Relaxed structures: amorphous Sn46Zn46W8 oxide

A learned potential made each cell by melting and quenching, and DFT then relaxed it at 0 K.

A cell of the glass, with its volume free (O63Sn18W3Zn18), relaxed in r2SCAN+rVV10:
102
Lattice="10.7601 0 0 0 10.7601 0 0 0 10.7601" pbc="T T T"
W 10.4 7.843 0.108
Sn 1.78 2.972 0.189
O 3.755 3.959 0.201
Zn 4.518 8.656 0.177
Sn 8.929 2.487 0.277
Zn 6.649 4.993 0.439
O 9.708 6.22 0.447
O 6.489 9.009 0.588
O 8.276 0.756 0.838
O 4.103 6.833 0.922
O 3.021 9.634 0.884
O 10.69 2.908 1.245
O 1.502 5.045 1.245
O 5.431 1.706 1.275
O 9.199 8.779 1.273
O 8.266 4.009 1.366
O 0.924 8.004 1.387
O 0.827 0.222 1.641
Zn 10.261 4.895 1.746
O 7.15 6.399 1.894
O 2.423 2.659 2.07
O 5.643 4.461 2.125
Zn 4.333 3.014 2.227
Sn 7.486 8.372 2.329
Zn 9.617 10.517 2.341
Zn 6.543 0.718 2.377
Sn 1.817 9.416 2.606
Sn 5.052 6.356 2.686
Sn 0.871 1.89 3.053
Zn 2.051 4.824 3.084
O 7.736 10.246 3.145
Sn 7.558 4.602 3.187
O 5.785 8.043 3.459
O 9.829 1.357 3.58
O 9.513 4.755 3.58
O 0.072 9.325 3.691
O 5.132 0.024 3.801
O 2.36 0.632 3.836
O 3.521 5.798 3.774
O 3.068 8.514 3.77
O 8.407 7.882 4.111
O 4.215 2.676 4.193
O 1.151 3.521 4.234
O 0.979 6.314 4.301
O 7.146 3.007 4.389
O 6.226 5.49 4.465
W 3.984 0.902 4.757
Zn 8.796 2.087 5.042
Sn 10.378 7.846 4.986
Zn 8.207 9.706 5.044
Zn 6.698 7.309 5.14
Sn 2.726 7.118 5.16
Sn 10.713 4.704 5.352
Sn 5.566 3.701 5.61
O 7.901 0.587 5.914
O 9.563 6.227 5.878
O 3.905 4.703 6.126
O 1.311 8.22 6.141
O 5.207 1.695 6.179
O 3.299 10.733 6.207
O 9.866 3.112 6.354
O 4.119 7.535 6.523
O 9.317 8.829 6.455
O 1.227 5.217 6.9
Zn 1.514 9.949 6.896
O 5.817 10.038 6.877
O 6.831 7.47 7.008
O 6.309 4.835 7.136
O 1.871 2.393 7.237
O 10.729 0.26 7.262
W 6.771 0.706 7.383
O 7.225 2.517 7.423
Zn 8.677 7.119 7.43
Sn 2.796 4.164 7.664
Zn 4.236 9.216 7.651
Zn 3.35 1.196 7.93
Sn 0.014 2.1 7.919
Sn 5.298 6.49 7.889
Zn 9.663 9.691 8.248
O 4.242 2.906 8.361
O 9.144 5.48 8.375
Sn 7.69 4.184 8.457
O 8.028 0 8.576
Zn 0.241 5.634 8.579
O 2.709 10.162 8.572
O 3.611 5.76 8.746
O 9.329 2.946 9.143
O 5.15 8.199 9.122
O 5.7 0.765 9.161
O 1.525 4.24 9.399
O 8.997 8.085 9.37
O 6.619 5.9 9.495
O 0.624 1.525 9.833
O 1.119 6.916 9.786
Zn 7.11 7.814 9.774
O 0.216 9.471 9.89
O 6.854 3.256 10.097
Sn 4.956 2.383 10.171
Zn 7.074 10.611 10.336
O 3.085 1.468 10.368
Sn 1.792 10.621 10.355
Sn 2.721 5.831 10.574

A cell of the glass, with its volume free (O63Sn18W3Zn18), relaxed in r2SCAN+rVV10:
102
Lattice="10.7994 0 0 0 10.7994 0 0 0 10.7994" pbc="T T T"
O 8.585 10.161 0.25
O 5.974 1.526 0.439
Zn 5.682 3.556 0.368
Zn 8.314 5.888 0.409
Zn 2.62 1.158 0.507
O 4.639 7.555 0.451
W 6.254 8.341 0.672
O 8.86 2.181 0.762
Zn 2.437 3.622 0.813
O 0.389 3.985 0.848
O 2.199 6.868 1.132
Sn 7.54 0.711 1.31
O 7.862 7.693 1.324
O 10.717 9.597 1.622
Sn 1.636 8.629 1.764
O 6.164 9.727 1.932
O 8.182 4.78 2.007
Zn 1.152 5.529 2.03
O 2.682 2.027 2.212
Sn 9.681 3.409 2.195
Zn 3.986 6.38 2.186
O 5.532 3.819 2.268
O 2.978 4.766 2.322
Zn 9.232 8.588 2.342
O 5.753 6.962 2.646
O 3.303 8.916 3.03
O 7.773 1.287 3.139
O 10.391 1.96 3.347
O 10.737 4.881 3.274
Sn 6.689 5.182 3.334
Sn 3.858 3.351 3.486
Zn 5.307 8.865 3.503
O 8.971 7.029 3.62
O 1.08 7.788 3.646
Zn 1.427 1.568 3.692
O 8.633 9.617 3.836
Zn 9.361 0.555 4.171
O 1.296 10.459 4.234
Zn 6.583 1.996 4.392
O 4.808 4.989 4.384
O 4.713 1.906 4.522
O 7.513 3.711 4.506
Sn 10.556 6.409 4.637
O 2.247 3.038 4.704
W 2.386 9.155 4.795
Sn 8.016 8.164 5.058
O 7.06 6.223 5.198
O 6.143 8.813 5.187
O 1.476 5.687 5.455
O 3.622 10.221 5.462
O 3.567 7.471 5.579
O 9.925 4.768 5.78
Sn 0.943 3.778 6.002
Sn 5.062 6.022 6.042
O 9.363 0.024 6.134
O 6.594 0.832 6.086
O 9.649 7.745 6.178
Zn 4.508 1.097 6.29
O 0.215 1.987 6.304
Sn 8.023 4.435 6.319
O 1.379 8.546 6.277
O 8.39 2.54 6.966
Sn 2.206 6.768 7.026
O 6.106 4.494 7.108
Zn 5.658 9.022 7.085
Zn 10.558 9.527 7.072
W 8.021 0.749 7.214
O 3.506 5.204 7.177
O 5.666 7.148 7.572
O 7.472 9.705 7.596
O 1.808 3.251 7.895
O 8.336 5.701 7.878
O 1.358 10.636 7.933
O 4.501 2.095 7.994
O 0.635 6.017 8.03
O 4.51 10.287 7.964
Sn 0.464 1.702 8.281
Zn 9.729 6.982 8.286
O 2.955 7.756 8.628
O 9.584 0.641 8.696
Sn 3.612 3.784 8.681
Sn 6.517 5.694 8.781
O 7.147 1.28 8.883
O 10.121 3.318 8.944
O 9.956 8.849 8.923
Sn 2.781 9.704 8.956
Zn 7.992 9.02 9.304
Sn 5.268 0.807 9.462
Zn 8.398 2.751 9.714
Sn 0.302 4.841 9.704
O 4.789 5.149 9.702
O 7.098 7.245 9.94
O 2.274 4.886 9.989
Zn 3.321 6.563 10.141
O 7.25 4.317 10.152
O 6.18 9.612 10.157
O 0.89 1.141 10.307
O 9.944 6.287 10.327
Sn 10.504 10.265 10.366
O 3.722 10.713 10.41
O 3.786 2.727 10.452
O 1.559 9.244 10.566

A cell of the glass, with its volume free (O60Sn17W3Zn17), relaxed in r2SCAN+rVV10:
97
Lattice="10.7877 0 0 0 10.7877 0 0 0 10.7877" pbc="T T T"
Zn 7.213 9.27 0.041
Sn 1.193 7.154 0.091
O 8.556 5.009 0.225
Zn 4.713 6.433 0.33
O 9.928 7.371 0.412
O 3.164 7.682 0.432
Zn 1.273 1.348 0.467
Sn 3.883 9.65 0.461
O 4.809 0.83 0.763
O 9.374 2.471 0.793
O 5.594 3.198 0.763
O 0.911 5.275 1.003
Zn 6.903 4.633 1.156
O 5.792 9.1 1.322
O 8.824 9.732 1.301
W 8.797 0.839 1.507
Sn 9.86 4.479 1.625
Sn 3.792 2.457 1.756
O 5.771 5.981 1.909
O 1.013 8.347 1.897
O 1.95 1.645 2.226
Sn 9.789 8.122 2.269
O 3.418 9.957 2.391
O 3.434 4.237 2.535
Zn 5.474 0.16 2.594
O 7.456 1.15 2.56
O 10.165 0.723 2.674
O 8.112 4.215 2.744
Zn 1.746 5.005 2.749
O 7.945 7.477 2.812
Sn 5.985 7.84 2.923
O 0.22 3.695 3.153
O 10.017 6.112 3.176
O 4.125 7.31 3.291
Sn 2.519 8.443 3.304
O 4.71 1.767 3.391
Zn 4.603 5.366 3.514
Sn 0.707 1.876 3.787
O 1.852 6.577 3.948
O 6.077 9.636 3.915
Sn 8.053 5.716 4.024
O 10.288 8.569 4.209
O 6.236 6.409 4.54
O 1.101 10.708 4.518
Zn 5.182 2.641 5.044
Sn 0.225 6.571 5.054
O 3.112 9.153 5.129
O 2.146 2.222 5.208
O 9.994 1.496 5.262
O 6.918 1.685 5.425
O 4.362 4.391 5.36
Sn 10.171 10.154 5.443
Sn 2.792 0.313 5.559
O 7.76 4.225 5.594
O 9.066 6.521 5.644
Sn 6.391 10.547 5.601
O 4.624 0.842 6.037
Zn 2.527 4.003 6.015
O 8.278 9.942 5.964
O 0.824 4.953 6.139
Zn 5.128 5.934 6.239
Sn 8.543 2.422 6.3
O 0.888 7.826 6.457
Zn 2.75 8.045 6.746
Sn 8.299 5.44 7.172
O 5.866 9.598 7.22
O 4.251 7.22 7.43
O 6.605 6.288 7.473
O 10.444 9.966 7.468
O 2.507 10.589 7.516
O 9.325 3.781 7.637
O 8.58 1.33 7.961
O 2.932 3.685 7.952
Zn 0.22 4.911 8.022
Zn 10.496 7.917 7.986
Zn 8.42 10.249 8.039
Zn 4.44 10.761 8.124
O 9.51 6.37 8.463
Sn 5.889 7.968 8.46
O 5.13 1.606 8.895
Sn 1.068 10.406 8.938
O 7.821 8.787 9.06
O 1.542 5.881 9.263
Zn 9.585 2.45 9.356
O 0.563 3.492 9.418
O 0.928 8.487 9.368
O 4.829 9.404 9.509
O 7.334 3.074 9.568
W 2.387 4.149 9.576
O 10.656 0.787 10.025
Zn 8.377 6.741 10.144
O 3.804 5.015 10.241
O 6.358 6.983 10.159
W 6.186 1.957 10.268
O 2.394 10.693 10.4
O 7.448 0.625 10.695
O 2.698 2.722 10.774

A cell of the glass, with its volume free (O63Sn18W3Zn18), relaxed in r2SCAN+rVV10:
102
Lattice="10.8754 0 0 0 10.8754 0 0 0 10.8754" pbc="T T T"
Zn 9.504 1.419 0.105
O 3.569 8.513 0.186
O 3.579 0.526 0.334
Sn 1.285 4.744 0.285
O 8.644 6.131 0.309
O 1.057 6.792 0.329
Sn 3.552 2.483 0.408
O 10.258 4.152 0.704
O 3.296 4.595 0.686
O 7.735 1.58 0.965
Zn 6.181 5.358 0.956
O 5.299 2.748 1.34
O 6.56 7.352 1.302
O 10.703 1.152 1.551
O 9.966 8.226 1.556
Sn 3.44 9.97 1.627
Zn 10.57 10.13 1.731
Zn 9.228 5.299 1.956
O 7.509 4.236 2.051
W 6.911 2.567 2.151
Zn 1.039 7.499 2.223
Zn 7.928 8.509 2.205
O 1.593 9.477 2.311
O 8.663 10.287 2.39
Zn 0.718 2.586 2.462
O 2.835 2.643 2.514
O 1.211 4.761 2.468
O 4.93 9.161 2.632
Sn 3.293 4.807 2.724
O 5.196 5.388 2.696
O 2.971 6.848 3.042
Zn 5.33 7.3 2.974
O 3.525 0.208 3.578
O 8.167 2.154 3.593
O 5.712 2.093 3.702
O 9.155 5.423 3.773
O 7.056 7.769 3.931
Sn 8.976 0.327 4.098
O 0.461 7.037 4.083
Zn 5.287 10.316 4.115
Zn 1.826 10.309 4.211
Sn 3.716 2.099 4.302
O 0.135 0.433 4.439
O 0.327 3.101 4.407
O 3.605 4.073 4.632
Sn 10.852 5.065 4.695
Zn 7.572 5.904 4.74
O 7.016 0.071 4.823
Sn 2.401 7.03 4.941
O 9.186 9.387 4.981
Zn 10.783 8.464 5.336
Sn 6.955 2.271 5.436
O 6.687 4.257 5.361
O 1.914 8.862 5.476
Sn 7.323 8.954 5.625
O 4.241 6.856 5.748
O 2.482 1.293 5.819
Zn 4.927 4.97 5.753
O 1.629 5.47 5.875
O 5.331 9.383 5.918
Sn 0.422 1.746 5.956
O 8.871 1.686 6.007
O 4.922 1.749 6.059
O 7.45 7.096 6.404
O 9.898 5.351 6.456
O 10.343 8.079 7.167
Sn 4.271 8.283 7.212
O 0.552 3.13 7.315
O 7.96 9.935 7.325
W 3.883 0.803 7.42
O 10.825 0.475 7.55
O 3.195 10.023 7.519
Zn 0.755 5.098 7.622
Sn 8.916 6.648 7.645
O 4.993 4.894 7.718
O 6.906 2.644 7.769
Zn 9.009 1.692 7.951
Sn 9.936 9.711 8.276
O 5.4 0.477 8.357
O 7.737 5.148 8.449
O 2.996 7.321 8.38
O 2.882 1.722 8.505
O 5.702 8.463 8.609
W 6.137 3.923 8.786
Zn 1.042 2.528 9.025
Sn 6.943 10.133 9.035
Zn 3.624 5.582 9.13
O 10.248 5.923 9.093
O 1.872 4.794 9.198
O 8.645 8.191 9.198
O 8.776 0.188 9.446
O 9.696 2.704 9.436
O 4.774 3.07 9.633
Zn 2.06 8.163 9.843
O 0.309 9.045 9.793
Sn 8.98 4.496 9.997
O 5.261 5.992 10.156
O 7.072 3.879 10.436
Sn 10.021 7.494 10.576
Sn 5.476 7.958 10.614
O 6.389 9.742 10.849
O 1.592 2.679 10.851

A cell of the glass, with its volume free (O60Sn17W3Zn17), relaxed in r2SCAN+rVV10:
97
Lattice="10.6278 0 0 0 10.6278 0 0 0 10.6278" pbc="T T T"
O 3.331 3.213 0.372
Zn 5.173 3.788 0.375
O 6.951 10.625 0.468
Sn 3.378 8.423 0.619
O 0.57 3.414 0.717
Zn 0.627 5.526 0.797
O 6.644 4.682 0.923
O 9.406 5.671 1.117
O 9.819 0.388 1.187
Sn 8.318 9.518 1.361
O 2.522 0.994 1.51
O 4.259 6.808 1.547
Zn 9.712 2.346 1.554
O 1.633 8.304 1.603
Zn 6.188 6.207 1.947
Sn 2.1 2.955 2.029
O 6.895 8.142 1.974
O 4.295 9.439 2.252
O 1.964 4.983 2.374
Zn 8.929 6.562 2.744
O 8.16 2.662 2.769
O 9.471 8.58 2.765
O 4.82 4.571 3.055
O 7.257 10.529 3.249
Sn 3.347 0.218 3.289
O 0.507 2.765 3.303
Sn 3.468 6.051 3.264
Sn 0.82 8.352 3.402
O 7.357 5.848 3.507
Sn 5.864 8.973 3.479
O 3.419 2.21 3.598
O 10.57 6.381 3.818
Zn 0.46 4.589 3.878
O 1.602 10.276 3.992
W 7.832 1.605 4.116
O 9.462 0.653 4.175
O 2.421 7.453 4.246
O 4.995 7.17 4.373
O 6.069 1.956 4.538
Zn 8.891 9.424 4.515
Zn 0.613 1.274 4.684
Sn 4.695 3.423 4.692
O 4.577 9.964 4.756
O 2.957 4.695 4.929
O 7.216 8.356 5.015
O 10.51 8.609 5.205
Sn 6.695 6.239 5.299
Zn 3.642 8.315 5.492
O 8.535 2.579 5.613
Zn 10.348 6.772 5.847
O 1.607 2.502 5.907
O 6.009 4.463 5.92
O 7.782 10.536 6.049
O 0.389 4.814 6.141
O 8.549 5.989 6.157
W 2.139 4.16 6.589
O 0.193 0.425 6.721
O 4.033 3.131 6.657
Zn 0.796 9.251 6.765
W 6.994 9.004 6.931
O 6.037 7.336 6.985
Sn 8.975 1.188 7.142
O 2.727 8.766 7.101
Sn 9.105 4.464 7.265
O 2.638 5.816 7.313
Zn 1.719 1.346 7.576
O 0.238 7.547 7.71
O 9.957 2.792 7.844
O 8.427 8.6 7.801
O 7.081 1.785 7.852
Sn 5.682 3.375 7.857
O 5.893 9.83 8.023
O 3.458 0.977 8.211
O 1.945 3.536 8.346
O 7.385 4.353 8.345
Zn 3.976 9.698 8.387
Sn 2.06 7.35 8.549
O 9.088 0.413 9.022
O 9.763 5.301 9.002
Zn 5.665 6.631 8.994
O 4.834 4.797 9.062
Zn 9.262 7.338 9.11
O 3.987 7.667 9.366
Zn 0.182 2.973 9.545
Zn 2.982 4.685 9.593
O 1.214 1.198 9.655
O 1.66 9.063 9.665
Sn 7.377 1.387 9.833
O 5.453 2.212 9.802
O 7.414 6.751 9.755
O 1.885 6.118 10.14
Sn 3.334 1.265 10.188
Sn 0.077 10.228 10.167
Sn 8.162 4.94 10.31
O 4.109 10.088 10.364
O 8.588 2.874 10.501
O 9.489 8.67 10.532

A cell of the glass, with its volume free (O60Sn17W3Zn17), relaxed in r2SCAN+rVV10:
97
Lattice="10.705 0 0 0 10.705 0 0 0 10.705" pbc="T T T"
Sn 6.607 5.568 0.04
Sn 6.033 2.294 0.067
O 10.488 2.824 0.127
Sn 3.462 4.849 0.094
O 4.703 6.468 0.161
Zn 3.44 0.195 0.32
Zn 10.574 4.737 0.41
O 1.728 5.899 0.356
Sn 9.036 7.627 0.398
O 8.549 9.615 0.494
Sn 6.5 9.581 0.705
O 5.367 4.1 0.753
O 8.625 5.634 0.898
O 4.489 9.379 0.877
O 1.765 1.138 1.038
O 4.565 1.531 1.175
O 6.941 7.518 1.152
O 7.482 1.694 1.536
O 2.994 4.209 1.973
O 9.675 7.778 2.33
O 0.058 4.975 2.368
Zn 1.883 5.976 2.397
O 2.16 7.887 2.448
Zn 9.007 9.743 2.508
Sn 3.459 2.402 2.64
Zn 3.608 9.063 2.726
O 7.066 9.72 2.748
Zn 1.144 0.76 2.831
O 9.916 2.435 2.918
W 8.15 2.539 2.949
O 7.553 4.208 2.874
Sn 9.056 5.855 2.989
O 3.079 0.248 3.142
Zn 6.437 7.718 3.13
Zn 0.658 8.499 3.302
O 10.551 10.311 3.52
O 1.745 2.371 3.835
O 4.802 8.122 3.963
O 4.723 2.195 4.121
O 7.682 6.733 4.112
O 1.86 5.321 4.24
O 7.634 1.634 4.408
Sn 0.453 3.783 4.423
Zn 7.069 10.405 4.562
O 9.467 4.838 4.678
Zn 3.705 0.6 4.971
O 0.093 7.68 4.965
Zn 10.665 0.51 5.363
Zn 5.318 3.216 5.514
O 5.5 10.341 5.577
O 2.673 9.4 5.715
O 8.808 10.198 5.655
O 10.253 2.351 5.788
Zn 7.903 5.651 5.766
Sn 1.467 6.405 5.823
Sn 4.497 8.583 5.889
O 6.109 4.811 6.194
O 3.427 6.803 6.249
Zn 8.417 1.405 6.37
O 0.868 4.546 6.426
Sn 9.942 8.661 6.534
O 6.519 2.024 6.745
O 3.244 1.072 6.846
O 3.768 3.783 6.8
O 8.431 7.383 6.806
O 0.449 10.2 7.037
O 5.837 7.447 7.07
O 8.529 4.518 7.283
Sn 4.551 5.552 7.355
O 0.657 7.342 7.4
Zn 5.341 0.574 7.454
Sn 10.273 3.634 7.683
Sn 2.402 9.954 7.718
O 4.418 9.563 7.82
Sn 7.021 3.486 8.076
O 8.79 2.045 8.216
Sn 3.146 2.538 8.211
W 7.226 7.961 8.221
O 8.2 9.477 8.226
O 1.013 2.328 8.328
O 5.926 5.157 8.779
O 3.082 5.642 8.797
O 5.132 2.339 8.895
O 2.435 8.423 9.147
O 0.029 5.012 9.15
Sn 1.249 6.718 9.249
O 2.559 0.596 9.326
Zn 8.561 0.405 9.437
O 7.944 6.783 9.426
O 6.092 8.585 9.533
O 10.48 0.305 9.87
O 10.547 7.906 9.978
Zn 4.123 8.099 9.98
O 6.656 0.463 10.11
O 2.672 3.128 10.066
O 7.472 3.58 10.068
W 0.883 1.633 10.161
